Relaxed structures from a DFT study of randomly placed Cu atoms on Ru sites in RuAl (Pm-3m); 2.8 per 100 lattice sites, or 6% of the Ru sites

They can include metastable forms, forms that only their symmetry keeps from distorting, and reference structures, such as a clean host or a free molecule. Many lattices were held, and may come from another functional. Learned potentials proposed many of the starting structures, and made any amorphous part.

A periodic cell (106 Al, 6 Cu and 100 Ru atoms), relaxed in PBEsol with the lattice free:
212
Lattice="-0.0022 -11.9114 5.9524 2.9733 -5.9579 -11.9101 14.873 2.9814 2.978" pbc="T T T"
Al 4.5 -7.406 -10.439
Cu 2.982 -8.935 -8.945
Ru 5.884 -8.93 -8.855
Ru 2.966 -5.987 -8.946
Ru 5.996 -5.953 -8.932
Ru 11.846 -5.96 -8.929
Cu 8.929 -5.947 -8.948
Al 4.412 -13.432 -7.497
Al 4.45 -10.469 -7.456
Al 7.471 -10.414 -7.495
Al 16.32 -4.431 -7.468
Al 10.376 -10.417 -7.437
Al 10.42 -7.482 -7.409
Al 4.461 -7.352 -7.444
Al 7.427 -7.43 -7.448
Al 13.381 -7.445 -7.443
Al 4.463 -4.481 -7.443
Al 13.388 -4.473 -7.434
Al 7.399 -4.444 -7.408
Al 10.458 -4.447 -7.407
Ru 2.971 -17.866 -5.955
Ru 2.972 -14.894 -5.96
Ru 5.926 -14.832 -5.966
Ru 3.033 -11.916 -5.959
Ru 8.847 -11.918 -5.961
Ru 11.879 -11.911 -5.957
Ru 3.06 -8.929 -6.009
Ru 8.847 -8.932 -5.955
Ru 14.869 -8.932 -5.953
Ru 17.83 -8.897 -5.971
Ru 11.895 -5.973 -5.963
Ru 14.927 -5.959 -5.953
Ru 8.922 -5.949 -5.994
Ru 2.963 -2.989 -5.964
Ru 8.937 -2.987 -5.963
Cu 5.96 -11.97 -5.944
Cu 5.932 -8.898 -5.946
Ru 11.896 -8.947 -5.942
Ru 5.954 -5.972 -5.937
Ru 2.927 -5.95 -5.949
Ru 5.937 -2.966 -5.939
Ru 11.917 -2.965 -5.938
Ru 14.874 -2.98 -5.912
Al 4.467 -16.382 -4.469
Al 7.406 -16.348 -4.505
Al 10.392 -13.406 -4.47
Al 13.383 -13.387 -4.471
Al 10.381 -10.427 -4.477
Al 13.386 -10.424 -4.467
Al 16.365 -10.412 -4.47
Al 10.399 -7.442 -4.478
Al 13.403 -7.436 -4.466
Al 4.454 -4.458 -4.456
Al 7.442 -4.455 -4.464
Al 10.426 -4.466 -4.47
Al 13.375 -4.505 -4.496
Al 16.373 -4.465 -4.463
Al 10.411 -1.486 -4.458
Al 16.376 -1.475 -4.493
Al 13.362 -1.449 -4.488
Al 7.475 -13.455 -4.424
Al 4.424 -13.436 -4.428
Al 4.418 -10.43 -4.431
Al 7.476 -10.43 -4.424
Al 16.35 -7.465 -4.427
Al 4.417 -7.393 -4.436
Al 7.474 -7.392 -4.439
Al 1.513 -4.43 -4.427
Ru 5.946 -8.924 -3.057
Ru 8.935 -14.959 -2.964
Ru 2.966 -14.899 -2.974
Ru 5.946 -14.897 -2.98
Ru 11.898 -14.888 -2.982
Ru 14.856 -14.875 -2.99
Ru 2.961 -11.924 -2.967
Ru 5.949 -11.914 -3.043
Ru 8.927 -11.928 -2.97
Ru 11.891 -11.912 -2.984
Ru 14.872 -11.907 -2.982
Ru 2.978 -8.94 -2.965
Ru 8.928 -8.926 -2.973
Ru 11.9 -8.934 -2.989
Ru 14.873 -8.938 -2.969
Ru 11.91 -5.957 -2.984
Ru 2.957 -5.938 -2.956
Ru 5.951 -5.939 -2.98
Ru 8.939 -5.937 -2.967
Ru 14.899 -5.911 -2.978
Ru 2.985 -2.96 -2.954
Ru 8.931 -2.972 -2.975
Ru 11.952 -2.976 -2.978
Cu 14.866 -2.969 -2.962
Ru 5.952 -2.921 -2.976
Al 4.468 -13.401 -1.493
Al 7.428 -13.411 -1.495
Al 10.412 -13.413 -1.492
Al 13.386 -13.398 -1.485
Al 16.351 -13.405 -1.489
Al 1.478 -10.428 -1.491
Al 4.48 -10.432 -1.506
Al 7.421 -10.427 -1.51
Al 10.407 -10.418 -1.503
Al 13.382 -10.42 -1.495
Al 16.366 -10.421 -1.494
Al 1.471 -7.437 -1.499
Al 4.476 -7.443 -1.508
Al 7.425 -7.438 -1.509
Al 10.423 -7.436 -1.502
Al 13.393 -7.437 -1.498
Al 16.381 -7.437 -1.506
Al 1.469 -4.462 -1.475
Al 4.47 -4.452 -1.484
Al 7.43 -4.452 -1.496
Al 10.436 -4.464 -1.499
Al 13.36 -4.5 -1.462
Al 16.401 -4.495 -1.468
Al 1.487 -1.482 -1.475
Al 7.46 -1.513 -1.456
Al 10.415 -1.484 -1.497
Al 13.349 -1.448 -1.451
Al 4.444 -1.505 -1.444
Ru 2.973 -11.913 -0.005
Ru 5.949 -11.915 0.026
Ru 8.921 -11.913 -0.011
Ru 11.883 -11.898 -0.014
Ru 14.869 -11.908 -0.004
Ru 2.963 -8.923 -0.025
Ru 5.948 -8.938 -0.02
Ru 8.932 -8.92 -0.025
Ru 11.897 -8.934 -0.002
Ru 14.872 -8.933 -0.005
Ru 2.991 -5.963 -0.006
Ru 5.945 -5.951 0
Ru 8.918 -5.953 -0.013
Ru 11.89 -5.969 0.014
Ru 14.877 -5.957 -0.007
Ru 2.951 -2.994 0.019
Ru 5.947 -2.973 0.009
Ru 8.945 -2.998 -0.005
Ru 11.899 -2.973 0.007
Ru 14.869 -2.972 -0.046
Ru 2.987 0.015 -0.013
Ru 5.95 0.001 0.005
Ru 8.921 -0.001 -0.004
Ru 11.883 0.015 0.019
Ru 14.87 0.008 0.013
Al 4.432 -10.396 1.443
Al 7.468 -10.397 1.438
Al 1.488 -13.407 1.492
Al 4.428 -13.423 1.46
Al 7.466 -13.429 1.455
Al 1.493 -10.43 1.485
Al 10.397 -10.423 1.489
Al 13.386 -10.43 1.492
Al 16.346 -10.434 1.495
Al 4.466 -7.454 1.492
Al 7.432 -7.453 1.478
Al 1.487 -7.436 1.493
Al 10.4 -7.448 1.494
Al 13.392 -7.449 1.489
Al 1.522 -4.509 1.484
Al 4.449 -4.46 1.515
Al 7.428 -4.458 1.493
Al 10.401 -4.476 1.492
Al 13.394 -4.464 1.479
Al 4.423 -1.511 1.468
Al 7.461 -1.513 1.454
Al 10.396 -1.483 1.498
Al 13.389 -1.481 1.496
Al 10.396 1.489 1.5
Al 13.39 1.491 1.505
Ru 14.866 -11.953 2.988
Ru 3.019 -11.911 2.974
Cu 5.95 -11.908 2.97
Ru 8.872 -11.909 2.972
Ru 11.89 -11.908 2.974
Ru 5.962 -8.999 2.951
Ru 2.973 -8.939 2.966
Ru 8.917 -8.934 2.975
Ru 11.896 -8.935 2.974
Ru 14.87 -8.937 2.978
Ru 2.977 -5.961 3.042
Ru 5.955 -5.962 2.963
Ru 8.911 -5.956 2.978
Ru 11.898 -5.952 2.973
Ru 14.872 -5.959 2.982
Ru 8.911 -2.978 2.983
Ru 11.881 -2.991 2.962
Ru 14.871 -2.977 2.978
Ru 5.938 -2.92 2.972
Ru 11.891 0.002 2.98
Ru 14.869 0.006 3.038
Al 4.507 -7.495 4.416
Al 13.347 -1.518 4.43
Al 1.489 -10.42 4.456
Al 4.441 -10.389 4.489
Al 7.458 -10.4 4.498
Al 10.401 -10.424 4.459
Al 13.385 -10.43 4.469
Al 13.379 -7.455 4.463
Al 7.416 -7.447 4.462
Al 10.412 -7.436 4.46
Al 10.401 -4.466 4.469
Al 13.379 -4.457 4.461
Ru 14.856 -5.967 5.934
Ru 5.948 -8.94 5.95
Ru 8.941 -8.909 5.95
Ru 11.896 -8.938 5.958
Ru 14.874 -8.93 5.952
Ru 11.896 -5.951 5.95
Al 7.464 -10.398 7.405
Al 13.385 -7.444 7.439

A periodic cell (106 Al, 6 Cu and 100 Ru atoms), relaxed in PBEsol with the lattice free:
212
Lattice="-2.9805 5.9536 -11.8986 2.9793 -11.9055 -5.9483 -14.896 -2.9757 -0.0012" pbc="T T T"
Al -13.397 -7.441 -16.367
Al -10.461 -7.412 -16.399
Al -7.415 -7.411 -16.388
Al -7.447 -4.465 -16.374
Al -4.508 -7.488 -16.304
Al -4.502 -4.432 -16.334
Al -1.454 -4.431 -16.334
Ru -11.863 -8.937 -14.876
Cu -8.939 -8.937 -14.878
Ru -11.914 -5.95 -14.876
Ru -8.955 -5.978 -14.896
Ru -5.971 -5.951 -14.884
Ru -14.884 -5.941 -14.862
Ru -2.969 -5.948 -14.94
Ru 0.024 -5.942 -14.894
Ru -14.898 -2.98 -14.871
Ru -11.915 -2.976 -14.874
Ru -8.938 -2.982 -14.875
Ru -5.972 -2.971 -14.862
Ru -2.98 -2.978 -14.87
Al -10.464 -10.455 -13.359
Al -13.396 -10.418 -13.39
Al -13.394 -7.453 -13.396
Al -10.444 -7.418 -13.367
Al -7.469 -7.368 -13.396
Al -4.468 -7.4 -13.445
Al -1.45 -7.399 -13.435
Al -13.407 -4.453 -13.376
Al -10.421 -4.463 -13.382
Al -7.456 -4.476 -13.38
Al -4.469 -4.495 -13.396
Al -1.489 -4.484 -13.395
Al -16.391 -1.501 -13.383
Al -13.412 -1.495 -13.382
Al -10.42 -1.498 -13.38
Al -7.451 -1.497 -13.375
Al -4.472 -1.496 -13.38
Al -1.492 -1.49 -13.373
Al -7.448 1.501 -13.374
Al -4.471 1.499 -13.381
Ru -8.895 -8.93 -11.962
Ru -11.909 -8.923 -11.901
Cu -6.004 -8.929 -11.905
Cu -2.938 -8.928 -11.903
Ru -0.042 -8.915 -11.888
Ru -14.894 -5.956 -11.904
Ru -11.928 -5.959 -11.908
Ru -5.943 -6.014 -11.9
Ru -2.973 -6.021 -11.909
Ru 0.009 -5.952 -11.901
Ru -8.945 -5.948 -11.899
Ru -11.919 -2.974 -11.896
Ru -5.956 -2.989 -11.904
Ru -2.993 -3.006 -11.914
Ru -14.91 -0.01 -11.919
Ru -11.919 0.021 -11.921
Ru -8.926 -0.01 -11.908
Ru -5.947 0.014 -11.909
Ru -2.984 -0.007 -11.894
Ru -14.903 2.977 -11.9
Ru -8.939 2.974 -11.871
Ru -5.96 3.017 -11.878
Ru -2.99 2.985 -11.908
Ru -14.901 -2.978 -11.849
Ru -8.938 -2.973 -11.85
Ru -11.921 2.973 -11.849
Al -4.471 -10.458 -10.367
Al -13.41 -10.404 -10.413
Al -10.423 -10.396 -10.418
Al -7.488 -10.441 -10.377
Al -13.409 -7.43 -10.407
Al -10.418 -7.43 -10.414
Al -7.499 -7.395 -10.383
Al -4.47 -7.391 -10.375
Al -1.447 -7.39 -10.373
Al -13.38 -4.48 -10.427
Al -10.463 -4.477 -10.43
Al -7.42 -4.496 -10.443
Al -4.471 -4.48 -10.414
Al -1.491 -4.467 -10.415
Al -13.382 -1.462 -10.44
Al -10.466 -1.461 -10.438
Al -7.408 -1.461 -10.444
Al -4.469 -1.499 -10.414
Al -1.523 -1.535 -10.45
Al -16.38 1.484 -10.412
Al -13.45 1.452 -10.445
Al -10.391 1.45 -10.427
Al -7.449 1.49 -10.386
Al -4.468 1.496 -10.398
Al -1.52 1.516 -10.442
Al -4.443 4.428 -10.369
Ru -5.962 -8.923 -8.996
Ru -2.984 -8.918 -9.005
Ru -11.905 -11.889 -8.938
Ru -8.954 -11.919 -8.909
Ru -5.968 -11.915 -8.913
Ru -11.921 -8.92 -8.922
Ru -8.939 -8.916 -8.937
Ru 0.009 -8.919 -8.923
Ru -14.904 -5.904 -8.924
Ru -11.919 -5.938 -8.923
Ru -8.949 -5.879 -8.91
Ru -5.971 -5.939 -8.916
Ru -2.97 -5.941 -8.914
Ru 0.016 -5.93 -8.905
Cu -14.895 -2.976 -8.925
Ru -11.923 -2.961 -8.921
Cu -8.943 -2.963 -8.918
Ru -5.999 -2.975 -8.92
Ru -2.988 -2.978 -8.925
Ru -14.9 -0.05 -8.925
Ru -8.942 -0.066 -8.929
Ru -11.935 0.029 -8.94
Ru -5.942 -0.012 -8.933
Ru -2.922 -0.017 -8.934
Ru -2.966 2.965 -8.911
Ru -9.011 2.956 -8.832
Ru -5.968 2.971 -8.849
Al -7.443 -10.403 -7.454
Al -4.466 -10.407 -7.456
Al -1.517 -10.377 -7.479
Al 1.523 -10.386 -7.465
Al -4.47 -7.45 -7.463
Al -7.452 -7.434 -7.452
Al -7.454 1.433 -7.486
Al -4.42 1.448 -7.475
Al -10.443 -13.405 -7.433
Al -10.431 -10.398 -7.446
Al -13.406 -7.424 -7.434
Al -10.423 -7.428 -7.446
Al -1.487 -7.448 -7.445
Al 1.49 -7.443 -7.432
Al -13.375 -4.484 -7.413
Al -10.465 -4.471 -7.406
Al -7.422 -4.479 -7.396
Al -4.479 -4.458 -7.438
Al -1.489 -4.451 -7.434
Al -13.382 -1.458 -7.412
Al -4.468 -1.479 -7.435
Al -1.524 -1.524 -7.402
Al -10.466 -1.45 -7.409
Al -7.407 -1.434 -7.396
Al -10.443 1.402 -7.443
Al -1.522 1.512 -7.398
Ru -8.945 -11.888 -5.97
Ru -5.956 -11.901 -5.956
Ru -2.923 -11.896 -5.96
Ru -8.936 -8.923 -5.956
Ru -5.959 -8.921 -5.961
Ru -2.981 -8.928 -5.962
Ru -2.983 -5.957 -5.952
Ru -0.004 -5.958 -5.951
Ru -14.9 -2.981 -5.999
Ru -11.92 -2.974 -5.953
Ru -8.936 -2.955 -5.996
Ru -11.911 -11.901 -5.95
Cu -0.001 -11.908 -5.943
Ru 2.936 -11.908 -5.95
Ru 0.002 -8.972 -5.949
Ru -11.915 -8.922 -5.949
Ru -11.915 -5.97 -5.923
Ru -5.946 -5.963 -5.94
Ru -8.939 -5.948 -5.947
Ru -5.954 -2.965 -5.944
Ru -2.995 -2.99 -5.932
Ru 0 -2.979 -5.944
Ru -14.912 -0.008 -5.935
Ru -11.929 0.019 -5.929
Ru -2.978 -0.003 -5.944
Ru -8.932 0.053 -5.937
Ru -5.943 0.08 -5.937
Al -10.424 -10.411 -4.462
Al -7.446 -10.413 -4.473
Al -13.409 -7.458 -4.459
Al -4.469 -7.454 -4.46
Al -1.491 -7.456 -4.468
Al -10.418 -7.447 -4.453
Al -7.446 -7.446 -4.462
Al 1.487 -7.448 -4.462
Al -13.411 -4.453 -4.471
Al -7.455 -4.457 -4.475
Al -4.475 -4.469 -4.455
Al -1.491 -4.472 -4.463
Al -10.416 -4.448 -4.468
Al -13.416 -1.497 -4.472
Al -10.423 -1.485 -4.469
Al -7.446 -1.473 -4.47
Al -4.468 -1.476 -4.451
Al -1.491 -1.485 -4.46
Al -1.5 1.478 -4.456
Al -4.416 1.452 -4.412
Ru -5.961 -5.955 -2.972
Ru -2.979 -5.959 -2.971
Ru -0.008 -5.962 -2.973
Ru -11.916 -5.949 -2.979
Ru -8.935 -5.95 -2.97
Ru -14.9 -2.978 -2.979
Ru -11.916 -2.97 -2.978
Ru -8.932 -2.971 -2.976
Ru -5.971 -2.988 -2.983
Ru -2.979 -2.981 -2.971
Ru 0.013 -2.991 -2.986
Ru -5.953 -0.011 -2.96
Ru -2.969 -0.012 -2.906
Al -13.415 -4.456 -1.491
Al -7.444 -4.45 -1.479
Al -10.43 -4.448 -1.489
Al -10.423 -1.499 -1.475
Al -7.444 -1.495 -1.469
Al -4.496 -1.532 -1.5
Al -1.461 -1.522 -1.512

A periodic cell (106 Al, 6 Cu and 100 Ru atoms), relaxed in PBEsol with the lattice free:
212
Lattice="-0.0007 -5.9497 11.8934 -8.9431 8.9311 5.9505 -11.922 -8.9291 -2.9749" pbc="T T T"
Ru -11.923 -8.925 -2.974
Al -10.445 -7.475 -1.465
Al -13.424 -7.445 -1.481
Ru -8.943 -5.949 -0.06
Ru -11.922 -8.928 0.002
Ru -11.923 -5.955 -0.005
Ru -14.908 -5.946 -0.001
Ru -8.941 -2.975 -0.014
Ru -5.943 -2.96 0.013
Al -13.422 -7.448 1.494
Al -10.422 -7.445 1.479
Al -16.395 -4.452 1.483
Al -13.424 -4.461 1.482
Al -10.423 -4.457 1.472
Al -7.457 -4.459 1.468
Al -4.458 -4.46 1.487
Al -13.423 -1.487 1.498
Al -10.435 -1.493 1.49
Al -7.455 -1.49 1.482
Al -4.461 -1.481 1.505
Al -1.497 -1.485 1.5
Al -4.46 1.495 1.488
Ru -8.93 -5.964 2.947
Ru -5.963 -5.955 2.939
Ru -11.921 -5.928 2.945
Ru -17.882 0.057 2.919
Ru -11.921 -8.926 2.974
Ru -8.94 -8.929 3.022
Ru -14.918 -5.97 2.961
Ru -17.884 -2.969 2.977
Ru -14.896 -2.991 2.988
Ru -11.922 -2.985 3.011
Ru -8.945 -2.976 2.969
Ru -5.964 -2.976 2.973
Ru -2.981 -2.974 3.026
Ru -14.916 0.015 2.963
Ru -11.919 -0.005 2.975
Ru -8.936 0.013 2.962
Ru -5.978 0.017 2.963
Ru -2.985 0.001 2.99
Ru -8.952 2.979 2.976
Ru -5.963 2.983 2.976
Al -10.463 -10.441 4.44
Al -13.384 -7.41 4.429
Al -10.459 -7.405 4.424
Al -7.431 -7.406 4.432
Al -13.445 -4.508 4.441
Al -10.39 -4.501 4.431
Al -4.501 -4.492 4.433
Al -13.437 -1.469 4.431
Al -10.399 -1.47 4.434
Al -4.504 -1.46 4.444
Al -1.477 -1.453 4.444
Al -13.345 -10.401 4.467
Al -16.39 -4.469 4.471
Al -7.463 -4.476 4.456
Al -19.366 -1.481 4.458
Al -16.391 -1.487 4.459
Al -7.458 -1.494 4.462
Al -16.37 1.457 4.491
Al -13.406 1.473 4.472
Al -10.437 1.484 4.464
Al -7.456 1.497 4.466
Al -4.478 1.481 4.466
Al -13.403 4.472 4.471
Al -10.443 4.465 4.462
Al -7.457 4.481 4.456
Ru -11.919 -11.894 5.948
Cu -14.9 -8.922 5.945
Ru -11.911 -8.893 5.945
Cu -8.949 -8.932 5.946
Ru -14.905 -6.006 5.947
Ru -8.943 -6.007 5.946
Ru -5.96 -5.951 5.948
Ru -11.918 -5.913 5.941
Ru -14.862 -2.983 5.949
Cu -11.91 -2.986 5.947
Ru -8.979 -2.987 5.947
Ru -5.944 -2.99 5.933
Cu -2.986 -2.972 5.949
Ru -0.053 -2.981 5.919
Ru -17.884 -0.003 5.942
Ru -11.915 -0.047 5.946
Ru -8.943 -0.004 5.946
Ru -5.965 -0.001 5.948
Ru -14.9 2.977 5.946
Ru -11.917 2.973 5.95
Ru -5.973 2.999 5.939
Ru -17.877 -2.973 5.955
Ru -14.893 -0.022 5.957
Ru -2.986 -0.048 6.012
Ru -8.944 2.984 5.953
Ru -8.956 5.944 5.966
Ru -11.917 5.957 5.958
Al -13.375 -10.438 7.443
Al -10.497 -10.409 7.427
Al -4.467 -7.426 7.434
Al -16.397 -4.468 7.443
Al -13.443 -4.505 7.449
Al -7.457 -4.476 7.431
Al -19.365 -1.485 7.445
Al -16.399 -1.492 7.443
Al -7.453 -1.494 7.431
Al -4.543 -1.489 7.431
Al -16.401 1.476 7.415
Al -13.406 1.475 7.428
Al -10.432 1.477 7.433
Al -7.441 1.487 7.427
Al -4.507 1.512 7.409
Al -7.444 4.476 7.448
Al -16.43 -7.403 7.472
Al -13.378 -7.403 7.459
Al -10.461 -7.41 7.465
Al -7.418 -7.419 7.46
Al -10.393 -4.502 7.455
Al -4.496 -4.48 7.46
Al -1.462 -4.48 7.468
Al -13.428 -1.463 7.461
Al -10.395 -1.465 7.463
Al -10.441 4.465 7.453
Cu -8.942 -11.898 8.916
Ru -8.939 -8.982 8.856
Ru -14.896 -8.934 8.851
Ru -11.923 -8.93 8.915
Ru -5.956 -8.93 8.916
Ru -14.916 -5.957 8.937
Ru -8.931 -5.975 8.931
Ru -11.921 -5.927 8.942
Ru -5.956 -5.949 8.947
Ru -2.977 -5.936 8.919
Ru -17.889 -2.972 8.947
Ru -14.886 -2.974 8.901
Ru -11.925 -2.983 8.877
Ru -8.944 -2.981 8.921
Ru -5.964 -2.978 8.918
Ru -2.98 -2.908 8.858
Ru -14.914 0.01 8.935
Ru -11.917 -0.002 8.919
Ru -8.926 0.012 8.936
Ru -5.945 0.011 8.935
Ru -11.926 2.976 8.922
Ru -8.931 2.964 8.911
Ru -5.961 2.976 8.928
Ru -8.938 5.962 8.928
Ru -11.897 -11.912 8.953
Ru -17.894 -5.934 8.994
Al -13.421 -10.404 10.404
Al -10.461 -10.375 10.429
Al -7.421 -10.38 10.428
Al -16.37 -7.477 10.376
Al -10.435 -7.452 10.401
Al -7.452 -7.456 10.407
Al -13.417 -7.447 10.397
Al -4.456 -7.436 10.406
Al -13.422 -4.452 10.414
Al -10.428 -4.456 10.41
Al -7.458 -4.462 10.41
Al -1.488 -4.452 10.396
Al -19.408 -4.416 10.4
Al -16.374 -4.419 10.399
Al -4.453 -4.443 10.402
Al -16.375 -1.519 10.394
Al -13.411 -1.486 10.403
Al -10.445 -1.492 10.395
Al -7.447 -1.493 10.408
Al -4.497 -1.519 10.425
Al -13.409 1.503 10.407
Al -10.439 1.498 10.413
Al -7.446 1.503 10.433
Al -10.411 4.432 10.375
Al -7.444 4.467 10.416
Ru -14.91 -8.921 11.891
Ru -11.937 -8.915 11.909
Ru -14.938 -5.961 11.885
Ru -11.926 -5.952 11.891
Ru -8.95 -5.951 11.896
Cu -17.888 -5.941 11.897
Ru -5.957 -5.948 11.892
Ru -2.981 -5.947 11.897
Ru -14.907 -2.966 11.901
Ru -11.924 -2.969 11.892
Ru -8.943 -2.966 11.899
Ru -5.968 -2.983 11.907
Ru -2.974 -2.967 11.884
Ru -14.926 0.017 11.88
Ru -11.929 0.009 11.896
Ru -8.966 -0.013 11.883
Ru -5.963 -0.002 11.894
Ru -11.924 3.027 11.898
Ru -8.946 2.989 11.902
Ru -17.889 -2.956 11.967
Al -7.486 1.457 13.349
Al -16.369 -7.461 13.411
Al -19.434 -4.453 13.378
Al -13.417 -4.462 13.372
Al -10.445 -4.457 13.376
Al -7.459 -4.451 13.376
Al -16.341 -4.447 13.373
Al -16.332 -1.484 13.379
Al -13.416 -1.478 13.378
Al -10.447 -1.481 13.384
Al -7.454 -1.475 13.387
Al -4.466 -1.478 13.372
Al -10.441 1.499 13.378
Ru -14.912 -2.974 14.894
Ru -11.93 -2.974 14.867
Ru -11.922 0.01 14.871
Ru -8.948 0.009 14.872
Ru -5.965 0.047 14.869
Ru -8.902 2.961 14.871
Al -10.436 1.499 16.36
Al -7.477 1.468 16.395
